Relaxed structures from a DFT study of O at the Σ13 (510)[001] symmetric tilt grain boundary in fcc Cu

They can include metastable forms and reference structures, such as a clean host or a free molecule. Learned potentials proposed many of the starting structures, and made any amorphous part.

A slab (204 Cu and 1 O atoms), relaxed in r2SCAN with the first 36 atoms held:
205
Lattice="10.727 0 0 0 9.1162 0 0 0 36.42" pbc="T T F"
Cu 0.897 6.409 17.013
Cu 4.473 6.409 17.013
Cu 8.048 6.409 17.013
Cu 2.685 8.138 17.146
Cu 6.261 8.138 17.146
Cu 9.836 8.138 17.146
Cu 0.897 0.931 17.391
Cu 4.473 0.931 17.391
Cu 8.048 0.931 17.391
Cu 2.685 2.721 17.74
Cu 6.261 2.721 17.74
Cu 9.836 2.721 17.74
Cu 2.685 0.624 18.911
Cu 6.261 0.624 18.911
Cu 9.836 0.624 18.911
Cu 0.897 4.307 18.859
Cu 4.473 4.307 18.859
Cu 8.048 4.307 18.859
Cu 2.685 6.146 18.915
Cu 6.261 6.146 18.915
Cu 9.836 6.146 18.915
Cu 0.897 7.982 18.912
Cu 4.473 7.982 18.912
Cu 8.048 7.982 18.912
Cu 2.685 2.747 20.052
Cu 6.261 2.747 20.052
Cu 9.836 2.747 20.052
Cu 0.897 0.942 20.418
Cu 4.473 0.942 20.418
Cu 8.048 0.942 20.418
Cu 2.685 8.139 20.676
Cu 6.261 8.139 20.676
Cu 9.836 8.139 20.676
Cu 0.897 6.412 20.809
Cu 4.473 6.412 20.809
Cu 8.048 6.412 20.809
Cu 0.904 8.669 6.484
Cu 4.479 8.669 6.484
Cu 8.055 8.668 6.484
Cu 2.691 1.256 6.794
Cu 6.267 1.255 6.794
Cu 9.843 1.255 6.794
Cu 0.904 2.989 7.109
Cu 4.479 2.989 7.109
Cu 8.055 2.989 7.109
Cu 2.692 4.729 7.427
Cu 6.267 4.729 7.427
Cu 9.843 4.729 7.427
Cu 0.904 6.478 7.713
Cu 4.479 6.478 7.712
Cu 8.055 6.478 7.712
Cu 2.691 8.206 8.062
Cu 6.266 8.206 8.062
Cu 9.842 8.206 8.063
Cu 0.904 0.901 8.484
Cu 4.479 0.901 8.484
Cu 8.055 0.9 8.483
Cu 2.692 2.663 8.82
Cu 6.267 2.663 8.82
Cu 9.843 2.663 8.82
Cu 0.904 4.415 9.136
Cu 4.479 4.415 9.137
Cu 8.056 4.415 9.137
Cu 2.692 6.152 9.473
Cu 6.268 6.152 9.473
Cu 9.843 6.152 9.473
Cu 0.904 7.898 9.839
Cu 4.48 7.898 9.839
Cu 8.055 7.898 9.839
Cu 2.692 0.54 10.214
Cu 6.268 0.54 10.213
Cu 9.843 0.54 10.213
Cu 0.904 2.305 10.574
Cu 4.479 2.304 10.573
Cu 8.055 2.304 10.573
Cu 2.692 4.049 10.913
Cu 6.268 4.049 10.912
Cu 9.844 4.049 10.913
Cu 0.904 5.786 11.239
Cu 4.479 5.786 11.239
Cu 8.055 5.786 11.24
Cu 2.691 7.536 11.582
Cu 6.266 7.536 11.582
Cu 9.842 7.536 11.582
Cu 0.902 0.186 11.956
Cu 4.478 0.186 11.956
Cu 8.053 0.186 11.956
Cu 2.689 1.949 12.333
Cu 6.265 1.948 12.332
Cu 9.841 1.948 12.333
Cu 0.901 3.703 12.684
Cu 4.476 3.703 12.684
Cu 8.053 3.703 12.684
Cu 2.688 5.444 13.007
Cu 6.264 5.444 13.007
Cu 9.841 5.444 13.007
Cu 0.901 7.179 13.333
Cu 4.476 7.179 13.333
Cu 8.052 7.179 13.332
Cu 2.688 8.923 13.687
Cu 6.263 8.923 13.687
Cu 9.839 8.923 13.687
Cu 0.899 1.592 14.066
Cu 4.475 1.592 14.065
Cu 8.052 1.592 14.065
Cu 2.687 3.385 14.447
Cu 6.263 3.384 14.446
Cu 9.839 3.385 14.447
Cu 0.899 5.128 14.8
Cu 4.475 5.127 14.799
Cu 8.05 5.127 14.799
Cu 2.687 6.802 15.112
Cu 6.262 6.803 15.111
Cu 9.838 6.802 15.112
Cu 0.898 8.531 15.427
Cu 4.474 8.531 15.427
Cu 8.05 8.531 15.427
Cu 2.686 1.22 15.746
Cu 6.262 1.22 15.745
Cu 9.837 1.22 15.746
Cu 0.898 3.086 16.152
Cu 4.473 3.086 16.152
Cu 8.049 3.086 16.151
Cu 2.684 4.819 16.666
Cu 6.26 4.819 16.666
Cu 9.836 4.819 16.666
Cu 2.685 4.826 21.165
Cu 6.26 4.825 21.169
Cu 9.835 4.826 21.165
Cu 0.898 3.094 21.656
Cu 4.472 3.093 21.659
Cu 8.05 3.093 21.659
Cu 2.685 1.239 22.053
Cu 6.261 1.238 22.055
Cu 9.837 1.239 22.053
Cu 0.898 8.542 22.386
Cu 4.474 8.542 22.381
Cu 8.049 8.542 22.381
Cu 2.683 6.808 22.715
Cu 6.261 6.808 22.713
Cu 9.839 6.808 22.716
Cu 0.898 5.128 23.026
Cu 4.471 5.131 23.023
Cu 8.051 5.13 23.023
Cu 2.683 3.393 23.367
Cu 6.262 3.393 23.364
Cu 9.841 3.392 23.367
Cu 0.898 1.607 23.741
Cu 4.473 1.602 23.742
Cu 8.051 1.601 23.742
Cu 2.688 8.94 24.108
Cu 6.263 8.937 24.114
Cu 9.838 8.941 24.108
Cu 0.9 7.185 24.487
Cu 4.479 7.188 24.478
Cu 8.047 7.189 24.478
Cu 2.688 5.444 24.824
Cu 6.264 5.446 24.82
Cu 9.84 5.444 24.825
Cu 4.476 3.709 25.136
Cu 8.052 3.708 25.137
Cu 0.901 3.702 25.156
Cu 2.688 1.966 25.482
Cu 6.264 1.965 25.475
Cu 9.841 1.966 25.483
Cu 0.9 0.215 25.836
Cu 4.471 0.204 25.848
Cu 8.056 0.204 25.848
Cu 2.7 7.549 26.211
Cu 6.265 7.554 26.234
Cu 9.829 7.55 26.211
Cu 0.901 5.78 26.589
Cu 4.478 5.798 26.579
Cu 8.051 5.798 26.579
Cu 2.69 4.057 26.925
Cu 6.265 4.058 26.918
Cu 9.838 4.057 26.925
Cu 4.477 2.326 27.249
Cu 8.053 2.325 27.249
Cu 0.9 2.312 27.29
Cu 2.676 0.565 27.597
Cu 6.263 0.567 27.573
Cu 9.852 0.564 27.598
Cu 0.901 7.905 27.86
Cu 4.451 7.925 27.962
Cu 8.077 7.926 27.963
Cu 6.264 6.103 28.344
Cu 2.692 6.105 28.353
Cu 9.834 6.105 28.352
Cu 0.9 4.391 28.72
Cu 4.483 4.377 28.692
Cu 8.046 4.376 28.693
Cu 2.699 2.645 28.965
Cu 6.264 2.636 28.964
Cu 9.829 2.645 28.966
Cu 4.488 0.905 29.281
Cu 8.039 0.905 29.281
Cu 0.902 0.942 29.372
Cu 6.264 8.278 29.614
Cu 2.711 8.296 29.697
Cu 9.818 8.299 29.698
Cu 0.9 6.538 29.932
Cu 4.495 6.554 29.928
Cu 8.034 6.555 29.929
O 0.901 8.418 30.486

A slab (204 Cu and 1 O atoms), relaxed in r2SCAN with the first 36 atoms held:
205
Lattice="10.727 0 0 0 9.1162 0 0 0 36.42" pbc="T T F"
Cu 0.897 6.409 17.013
Cu 4.473 6.409 17.013
Cu 8.048 6.409 17.013
Cu 2.685 8.138 17.146
Cu 6.261 8.138 17.146
Cu 9.836 8.138 17.146
Cu 0.897 0.931 17.391
Cu 4.473 0.931 17.391
Cu 8.048 0.931 17.391
Cu 2.685 2.721 17.74
Cu 6.261 2.721 17.74
Cu 9.836 2.721 17.74
Cu 2.685 0.624 18.911
Cu 6.261 0.624 18.911
Cu 9.836 0.624 18.911
Cu 0.897 4.307 18.859
Cu 4.473 4.307 18.859
Cu 8.048 4.307 18.859
Cu 2.685 6.146 18.915
Cu 6.261 6.146 18.915
Cu 9.836 6.146 18.915
Cu 0.897 7.982 18.912
Cu 4.473 7.982 18.912
Cu 8.048 7.982 18.912
Cu 2.685 2.747 20.052
Cu 6.261 2.747 20.052
Cu 9.836 2.747 20.052
Cu 0.897 0.942 20.418
Cu 4.473 0.942 20.418
Cu 8.048 0.942 20.418
Cu 2.685 8.139 20.676
Cu 6.261 8.139 20.676
Cu 9.836 8.139 20.676
Cu 0.897 6.412 20.809
Cu 4.473 6.412 20.809
Cu 8.048 6.412 20.809
Cu 0.911 8.74 6.477
Cu 4.5 8.658 6.495
Cu 8.048 8.657 6.495
O 0.912 4.847 6.586
Cu 2.734 1.249 6.806
Cu 6.275 1.248 6.805
Cu 9.814 1.249 6.806
Cu 0.912 2.941 7.026
Cu 4.511 2.98 7.123
Cu 8.038 2.981 7.122
Cu 2.722 4.725 7.357
Cu 6.273 4.734 7.431
Cu 9.829 4.728 7.358
Cu 0.911 6.519 7.641
Cu 4.491 6.48 7.727
Cu 8.055 6.48 7.728
Cu 2.698 8.211 8.068
Cu 6.274 8.195 8.082
Cu 9.85 8.21 8.068
Cu 0.91 0.93 8.473
Cu 4.493 0.893 8.498
Cu 8.056 0.892 8.498
Cu 2.696 2.666 8.822
Cu 6.275 2.66 8.838
Cu 9.85 2.667 8.822
Cu 4.466 4.418 9.116
Cu 8.081 4.42 9.115
Cu 0.91 4.39 9.21
Cu 2.687 6.141 9.463
Cu 6.272 6.143 9.488
Cu 9.86 6.141 9.463
Cu 0.91 7.889 9.804
Cu 4.48 7.894 9.848
Cu 8.066 7.893 9.848
Cu 2.696 0.542 10.218
Cu 6.273 0.538 10.225
Cu 9.85 0.54 10.219
Cu 0.908 2.292 10.58
Cu 4.483 2.305 10.58
Cu 8.062 2.305 10.58
Cu 2.705 4.047 10.92
Cu 9.84 4.048 10.919
Cu 6.272 4.052 10.903
Cu 0.909 5.795 11.247
Cu 4.479 5.784 11.242
Cu 8.064 5.784 11.242
Cu 2.692 7.534 11.578
Cu 6.271 7.533 11.585
Cu 9.851 7.533 11.578
Cu 0.907 0.177 11.947
Cu 4.481 0.185 11.959
Cu 8.06 0.185 11.959
Cu 2.694 1.948 12.338
Cu 9.845 1.949 12.339
Cu 6.269 1.951 12.336
Cu 0.905 3.701 12.684
Cu 4.483 3.703 12.684
Cu 8.054 3.703 12.685
Cu 2.692 5.443 13.012
Cu 6.269 5.442 13.008
Cu 9.845 5.443 13.012
Cu 0.904 7.179 13.336
Cu 4.48 7.178 13.333
Cu 8.057 7.178 13.333
Cu 2.69 8.921 13.687
Cu 6.267 8.924 13.687
Cu 9.844 8.921 13.686
Cu 0.903 1.587 14.064
Cu 4.478 1.591 14.067
Cu 8.054 1.59 14.066
Cu 2.689 3.384 14.449
Cu 6.265 3.385 14.448
Cu 9.841 3.384 14.449
Cu 0.902 5.126 14.801
Cu 4.478 5.127 14.802
Cu 8.053 5.128 14.802
Cu 2.689 6.803 15.114
Cu 6.265 6.803 15.111
Cu 9.84 6.803 15.113
Cu 0.9 8.53 15.428
Cu 4.476 8.531 15.426
Cu 8.052 8.531 15.426
Cu 2.688 1.22 15.745
Cu 6.263 1.22 15.745
Cu 9.838 1.219 15.745
Cu 0.899 3.084 16.149
Cu 4.474 3.085 16.151
Cu 8.05 3.086 16.151
Cu 2.685 4.819 16.667
Cu 6.261 4.819 16.667
Cu 9.837 4.819 16.667
Cu 2.684 4.827 21.163
Cu 6.26 4.826 21.164
Cu 9.836 4.826 21.163
Cu 0.898 3.095 21.657
Cu 4.474 3.095 21.658
Cu 8.05 3.095 21.658
Cu 2.686 1.24 22.055
Cu 6.261 1.24 22.055
Cu 9.837 1.24 22.055
Cu 0.898 8.544 22.383
Cu 4.474 8.544 22.383
Cu 8.05 8.544 22.384
Cu 2.686 6.809 22.715
Cu 6.261 6.809 22.715
Cu 9.836 6.81 22.715
Cu 0.898 5.133 23.021
Cu 4.473 5.133 23.022
Cu 8.049 5.133 23.022
Cu 2.686 3.396 23.366
Cu 6.262 3.396 23.366
Cu 9.838 3.396 23.366
Cu 0.899 1.606 23.742
Cu 4.474 1.605 23.742
Cu 8.05 1.605 23.742
Cu 2.688 8.942 24.113
Cu 6.263 8.942 24.113
Cu 9.84 8.942 24.113
Cu 0.901 7.19 24.48
Cu 4.476 7.19 24.481
Cu 8.052 7.19 24.481
Cu 2.688 5.446 24.823
Cu 6.264 5.446 24.823
Cu 9.84 5.446 24.823
Cu 0.901 3.712 25.14
Cu 4.477 3.712 25.14
Cu 8.053 3.712 25.14
Cu 2.69 1.971 25.477
Cu 6.265 1.971 25.477
Cu 9.841 1.971 25.478
Cu 0.901 0.209 25.846
Cu 4.477 0.209 25.847
Cu 8.053 0.209 25.846
Cu 2.69 7.55 26.221
Cu 6.266 7.551 26.221
Cu 9.841 7.551 26.22
Cu 0.902 5.798 26.584
Cu 4.477 5.798 26.584
Cu 8.053 5.798 26.584
Cu 2.689 4.063 26.929
Cu 6.265 4.063 26.929
Cu 9.841 4.063 26.929
Cu 0.902 2.332 27.254
Cu 4.477 2.332 27.254
Cu 8.053 2.332 27.254
Cu 2.689 0.576 27.58
Cu 6.265 0.576 27.58
Cu 9.841 0.576 27.581
Cu 0.901 7.921 27.936
Cu 4.477 7.921 27.936
Cu 8.053 7.922 27.936
Cu 2.688 6.106 28.364
Cu 6.264 6.106 28.364
Cu 9.84 6.106 28.364
Cu 0.901 4.383 28.701
Cu 4.476 4.383 28.701
Cu 8.052 4.383 28.7
Cu 2.689 2.64 28.97
Cu 6.265 2.64 28.97
Cu 9.841 2.64 28.97
Cu 0.901 0.904 29.288
Cu 4.477 0.904 29.287
Cu 8.053 0.904 29.287
Cu 2.689 8.284 29.614
Cu 6.265 8.284 29.614
Cu 9.841 8.284 29.614
Cu 0.901 6.578 29.938
Cu 4.476 6.578 29.938
Cu 8.052 6.578 29.938

A slab (203 Cu and 1 O atoms), relaxed in r2SCAN with the first 36 atoms held:
204
Lattice="10.727 0 0 0 9.1162 0 0 0 36.42" pbc="T T F"
Cu 0.897 6.409 17.013
Cu 4.473 6.409 17.013
Cu 8.048 6.409 17.013
Cu 2.685 8.138 17.146
Cu 6.261 8.138 17.146
Cu 9.836 8.138 17.146
Cu 0.897 0.931 17.391
Cu 4.473 0.931 17.391
Cu 8.048 0.931 17.391
Cu 2.685 2.721 17.74
Cu 6.261 2.721 17.74
Cu 9.836 2.721 17.74
Cu 2.685 0.624 18.911
Cu 6.261 0.624 18.911
Cu 9.836 0.624 18.911
Cu 0.897 4.307 18.859
Cu 4.473 4.307 18.859
Cu 8.048 4.307 18.859
Cu 2.685 6.146 18.915
Cu 6.261 6.146 18.915
Cu 9.836 6.146 18.915
Cu 0.897 7.982 18.912
Cu 4.473 7.982 18.912
Cu 8.048 7.982 18.912
Cu 2.685 2.747 20.052
Cu 6.261 2.747 20.052
Cu 9.836 2.747 20.052
Cu 0.897 0.942 20.418
Cu 4.473 0.942 20.418
Cu 8.048 0.942 20.418
Cu 2.685 8.139 20.676
Cu 6.261 8.139 20.676
Cu 9.836 8.139 20.676
Cu 0.897 6.412 20.809
Cu 4.473 6.412 20.809
Cu 8.048 6.412 20.809
Cu 0.903 8.667 6.486
Cu 4.479 8.667 6.486
Cu 8.054 8.667 6.486
Cu 2.691 1.253 6.796
Cu 6.266 1.253 6.796
Cu 9.842 1.253 6.797
Cu 0.903 2.987 7.111
Cu 4.479 2.987 7.111
Cu 8.055 2.987 7.111
Cu 2.691 4.727 7.429
Cu 6.267 4.727 7.429
Cu 9.842 4.728 7.429
Cu 0.903 6.476 7.714
Cu 4.479 6.476 7.714
Cu 8.054 6.476 7.714
Cu 2.691 8.204 8.064
Cu 6.266 8.204 8.064
Cu 9.842 8.204 8.064
Cu 0.903 0.899 8.486
Cu 4.479 0.899 8.485
Cu 8.054 0.899 8.485
Cu 2.691 2.661 8.822
Cu 6.267 2.661 8.822
Cu 9.843 2.661 8.822
Cu 0.904 4.413 9.138
Cu 4.479 4.413 9.138
Cu 8.055 4.413 9.139
Cu 2.692 6.15 9.474
Cu 6.267 6.15 9.475
Cu 9.843 6.15 9.474
Cu 0.904 7.896 9.841
Cu 4.479 7.896 9.84
Cu 8.055 7.896 9.84
Cu 2.692 0.538 10.215
Cu 6.267 0.538 10.214
Cu 9.842 0.538 10.215
Cu 0.903 2.304 10.575
Cu 4.479 2.303 10.575
Cu 8.055 2.303 10.574
Cu 2.692 4.048 10.914
Cu 6.268 4.048 10.914
Cu 9.843 4.047 10.914
Cu 0.903 5.785 11.241
Cu 4.479 5.785 11.241
Cu 8.055 5.785 11.241
Cu 2.691 7.535 11.582
Cu 6.266 7.535 11.584
Cu 9.842 7.535 11.582
Cu 0.902 0.185 11.956
Cu 4.478 0.185 11.957
Cu 8.053 0.185 11.957
Cu 2.689 1.947 12.334
Cu 6.265 1.947 12.333
Cu 9.841 1.947 12.334
Cu 0.901 3.702 12.685
Cu 4.477 3.702 12.684
Cu 8.052 3.702 12.684
Cu 2.688 5.444 13.007
Cu 6.264 5.443 13.008
Cu 9.84 5.443 13.007
Cu 0.9 7.179 13.334
Cu 4.476 7.178 13.334
Cu 8.052 7.178 13.334
Cu 2.688 8.922 13.687
Cu 6.263 8.922 13.688
Cu 9.839 8.922 13.687
Cu 0.899 1.591 14.066
Cu 4.476 1.591 14.066
Cu 8.051 1.591 14.066
Cu 2.687 3.384 14.447
Cu 6.263 3.384 14.447
Cu 9.838 3.384 14.447
Cu 0.899 5.127 14.801
Cu 4.475 5.127 14.8
Cu 8.05 5.127 14.8
Cu 2.687 6.802 15.112
Cu 6.262 6.803 15.112
Cu 9.838 6.802 15.112
Cu 0.898 8.531 15.427
Cu 4.474 8.531 15.427
Cu 8.05 8.531 15.427
Cu 2.686 1.22 15.746
Cu 6.261 1.22 15.746
Cu 9.837 1.22 15.745
Cu 0.898 3.086 16.152
Cu 4.473 3.086 16.152
Cu 8.049 3.086 16.152
Cu 2.685 4.819 16.667
Cu 6.26 4.819 16.666
Cu 9.835 4.819 16.667
Cu 2.685 4.825 21.164
Cu 6.26 4.825 21.166
Cu 9.836 4.825 21.164
Cu 0.898 3.091 21.659
Cu 4.473 3.091 21.661
Cu 8.05 3.091 21.661
Cu 2.684 1.236 22.055
Cu 6.261 1.237 22.057
Cu 9.838 1.236 22.055
Cu 0.898 8.538 22.385
Cu 4.473 8.541 22.384
Cu 8.05 8.541 22.383
Cu 2.683 6.81 22.712
Cu 6.261 6.811 22.715
Cu 9.839 6.809 22.712
Cu 0.898 5.129 23.017
Cu 4.471 5.132 23.017
Cu 8.052 5.131 23.018
Cu 2.683 3.389 23.364
Cu 6.262 3.391 23.366
Cu 9.84 3.389 23.364
Cu 0.899 1.597 23.746
Cu 4.471 1.596 23.744
Cu 8.054 1.596 23.744
Cu 2.682 8.936 24.118
Cu 6.263 8.934 24.116
Cu 9.844 8.937 24.117
Cu 0.9 7.181 24.486
Cu 4.469 7.19 24.483
Cu 8.058 7.19 24.484
Cu 2.684 5.447 24.813
Cu 6.264 5.447 24.809
Cu 9.844 5.447 24.813
Cu 0.901 3.712 25.138
Cu 4.474 3.707 25.131
Cu 8.055 3.707 25.131
Cu 2.685 1.963 25.482
Cu 6.264 1.958 25.47
Cu 9.844 1.963 25.483
Cu 0.901 0.192 25.866
Cu 4.465 0.195 25.852
Cu 8.063 0.195 25.852
Cu 2.674 7.547 26.239
Cu 9.855 7.548 26.239
Cu 6.265 7.554 26.229
Cu 0.9 5.795 26.605
Cu 4.481 5.8 26.562
Cu 8.049 5.8 26.563
Cu 2.7 4.07 26.908
Cu 6.265 4.053 26.903
Cu 9.829 4.069 26.91
Cu 4.482 2.321 27.241
Cu 8.047 2.32 27.242
Cu 0.901 2.317 27.252
Cu 2.677 0.564 27.599
Cu 6.263 0.562 27.57
Cu 9.851 0.564 27.6
Cu 0.901 7.857 28.006
Cu 4.449 7.918 27.962
Cu 8.079 7.919 27.963
Cu 6.265 6.106 28.318
Cu 2.689 6.09 28.356
Cu 9.838 6.091 28.356
Cu 0.901 4.351 28.641
Cu 4.495 4.386 28.68
Cu 8.034 4.386 28.681
Cu 2.722 2.677 28.942
Cu 9.807 2.675 28.942
Cu 6.263 2.632 28.958
Cu 4.484 0.9 29.278
Cu 8.043 0.901 29.278
Cu 0.903 1.05 29.342
Cu 6.263 8.288 29.612
Cu 2.712 8.239 29.695
Cu 9.817 8.243 29.696
Cu 4.525 6.552 29.921
Cu 8.004 6.553 29.922
O 0.901 8.48 30.201

A slab (204 Cu and 1 O atoms), relaxed in r2SCAN with the first 36 atoms held:
205
Lattice="10.727 0 0 0 9.1162 0 0 0 36.42" pbc="T T F"
Cu 0.897 6.409 17.013
Cu 4.473 6.409 17.013
Cu 8.048 6.409 17.013
Cu 2.685 8.138 17.146
Cu 6.261 8.138 17.146
Cu 9.836 8.138 17.146
Cu 0.897 0.931 17.391
Cu 4.473 0.931 17.391
Cu 8.048 0.931 17.391
Cu 2.685 2.721 17.74
Cu 6.261 2.721 17.74
Cu 9.836 2.721 17.74
Cu 2.685 0.624 18.911
Cu 6.261 0.624 18.911
Cu 9.836 0.624 18.911
Cu 0.897 4.307 18.859
Cu 4.473 4.307 18.859
Cu 8.048 4.307 18.859
Cu 2.685 6.146 18.915
Cu 6.261 6.146 18.915
Cu 9.836 6.146 18.915
Cu 0.897 7.982 18.912
Cu 4.473 7.982 18.912
Cu 8.048 7.982 18.912
Cu 2.685 2.747 20.052
Cu 6.261 2.747 20.052
Cu 9.836 2.747 20.052
Cu 0.897 0.942 20.418
Cu 4.473 0.942 20.418
Cu 8.048 0.942 20.418
Cu 2.685 8.139 20.676
Cu 6.261 8.139 20.676
Cu 9.836 8.139 20.676
Cu 0.897 6.412 20.809
Cu 4.473 6.412 20.809
Cu 8.048 6.412 20.809
Cu 0.903 8.666 6.487
Cu 4.479 8.666 6.486
Cu 8.054 8.666 6.487
Cu 2.691 1.253 6.797
Cu 6.266 1.253 6.797
Cu 9.842 1.252 6.797
Cu 0.903 2.986 7.111
Cu 4.479 2.986 7.111
Cu 8.055 2.986 7.112
Cu 2.691 4.727 7.429
Cu 6.267 4.727 7.429
Cu 9.842 4.727 7.429
Cu 0.903 6.476 7.714
Cu 4.479 6.476 7.714
Cu 8.054 6.476 7.715
Cu 2.691 8.203 8.064
Cu 6.266 8.203 8.065
Cu 9.842 8.203 8.065
Cu 0.903 0.898 8.486
Cu 4.479 0.898 8.486
Cu 8.055 0.898 8.486
Cu 2.691 2.66 8.822
Cu 6.267 2.66 8.822
Cu 9.843 2.661 8.822
Cu 0.904 4.413 9.139
Cu 4.479 4.413 9.139
Cu 8.055 4.413 9.139
Cu 2.692 6.149 9.475
Cu 6.267 6.149 9.475
Cu 9.843 6.149 9.475
Cu 0.904 7.896 9.841
Cu 4.479 7.896 9.841
Cu 8.055 7.895 9.841
Cu 2.692 0.538 10.215
Cu 6.267 0.538 10.215
Cu 9.843 0.538 10.215
Cu 0.903 2.303 10.575
Cu 4.479 2.303 10.575
Cu 8.055 2.303 10.575
Cu 2.692 4.047 10.914
Cu 6.267 4.047 10.914
Cu 9.843 4.047 10.914
Cu 0.903 5.784 11.241
Cu 4.479 5.784 11.241
Cu 8.055 5.784 11.241
Cu 2.691 7.534 11.583
Cu 6.266 7.534 11.584
Cu 9.842 7.534 11.583
Cu 0.902 0.184 11.957
Cu 4.477 0.185 11.957
Cu 8.053 0.184 11.957
Cu 2.689 1.947 12.334
Cu 6.265 1.947 12.334
Cu 9.841 1.947 12.334
Cu 0.901 3.702 12.684
Cu 4.476 3.702 12.684
Cu 8.052 3.701 12.685
Cu 2.688 5.443 13.007
Cu 6.264 5.443 13.007
Cu 9.84 5.443 13.007
Cu 0.901 7.178 13.334
Cu 4.476 7.178 13.334
Cu 8.052 7.178 13.333
Cu 2.688 8.922 13.688
Cu 6.263 8.922 13.688
Cu 9.839 8.922 13.688
Cu 0.9 1.591 14.066
Cu 4.475 1.591 14.066
Cu 8.051 1.591 14.066
Cu 2.687 3.384 14.448
Cu 6.263 3.384 14.448
Cu 9.839 3.384 14.448
Cu 0.899 5.127 14.8
Cu 4.475 5.127 14.799
Cu 8.051 5.127 14.8
Cu 2.687 6.802 15.112
Cu 6.262 6.802 15.112
Cu 9.838 6.802 15.112
Cu 0.898 8.531 15.427
Cu 4.474 8.531 15.427
Cu 8.05 8.531 15.426
Cu 2.686 1.22 15.746
Cu 6.261 1.22 15.746
Cu 9.837 1.219 15.746
Cu 0.898 3.086 16.152
Cu 4.473 3.086 16.152
Cu 8.049 3.086 16.151
Cu 2.685 4.819 16.666
Cu 6.26 4.819 16.667
Cu 9.836 4.819 16.667
Cu 2.684 4.826 21.165
Cu 6.26 4.826 21.167
Cu 9.836 4.826 21.167
Cu 0.899 3.094 21.659
Cu 4.473 3.094 21.659
Cu 8.049 3.095 21.656
Cu 2.685 1.239 22.056
Cu 6.261 1.238 22.055
Cu 9.836 1.238 22.054
Cu 0.898 8.541 22.384
Cu 4.474 8.542 22.384
Cu 8.05 8.541 22.384
Cu 2.686 6.807 22.714
Cu 6.262 6.808 22.713
Cu 9.836 6.808 22.713
Cu 0.898 5.133 23.023
Cu 4.472 5.133 23.023
Cu 8.049 5.133 23.024
Cu 2.687 3.394 23.367
Cu 6.263 3.394 23.362
Cu 9.838 3.394 23.361
Cu 0.897 1.601 23.742
Cu 4.475 1.601 23.742
Cu 8.05 1.601 23.74
Cu 2.688 8.938 24.112
Cu 6.264 8.936 24.114
Cu 9.838 8.936 24.114
Cu 0.898 7.188 24.482
Cu 4.478 7.188 24.482
Cu 8.051 7.185 24.484
Cu 2.688 5.444 24.826
Cu 6.265 5.446 24.826
Cu 9.839 5.447 24.825
Cu 0.898 3.711 25.132
Cu 4.48 3.711 25.132
Cu 8.053 3.713 25.132
Cu 2.689 1.963 25.477
Cu 6.268 1.968 25.472
Cu 9.837 1.967 25.473
Cu 8.053 0.199 25.847
Cu 0.9 0.204 25.85
Cu 4.478 0.204 25.85
Cu 6.262 7.543 26.228
Cu 9.843 7.543 26.228
Cu 2.69 7.554 26.214
Cu 0.895 5.797 26.587
Cu 4.484 5.797 26.586
Cu 8.054 5.801 26.601
Cu 2.688 4.044 26.918
Cu 6.272 4.068 26.921
Cu 9.833 4.068 26.921
Cu 0.891 2.331 27.237
Cu 4.488 2.331 27.237
Cu 8.053 2.329 27.243
Cu 2.689 0.566 27.596
Cu 6.274 0.567 27.578
Cu 9.831 0.567 27.578
Cu 8.052 7.904 27.941
Cu 0.915 7.917 27.952
Cu 4.464 7.917 27.951
Cu 2.689 6.099 28.29
Cu 6.224 6.097 28.415
Cu 9.882 6.098 28.415
Cu 0.897 4.358 28.682
Cu 4.48 4.358 28.681
Cu 8.053 4.395 28.691
Cu 2.689 2.616 28.96
Cu 6.291 2.646 28.96
Cu 9.815 2.645 28.96
Cu 0.863 0.939 29.266
Cu 4.516 0.94 29.266
Cu 8.052 0.885 29.288
Cu 6.255 8.259 29.607
Cu 9.851 8.26 29.607
Cu 2.692 8.45 29.712
Cu 8.052 6.571 29.941
Cu 0.973 6.545 30.001
Cu 4.407 6.546 30.001
O 2.691 6.848 30.723
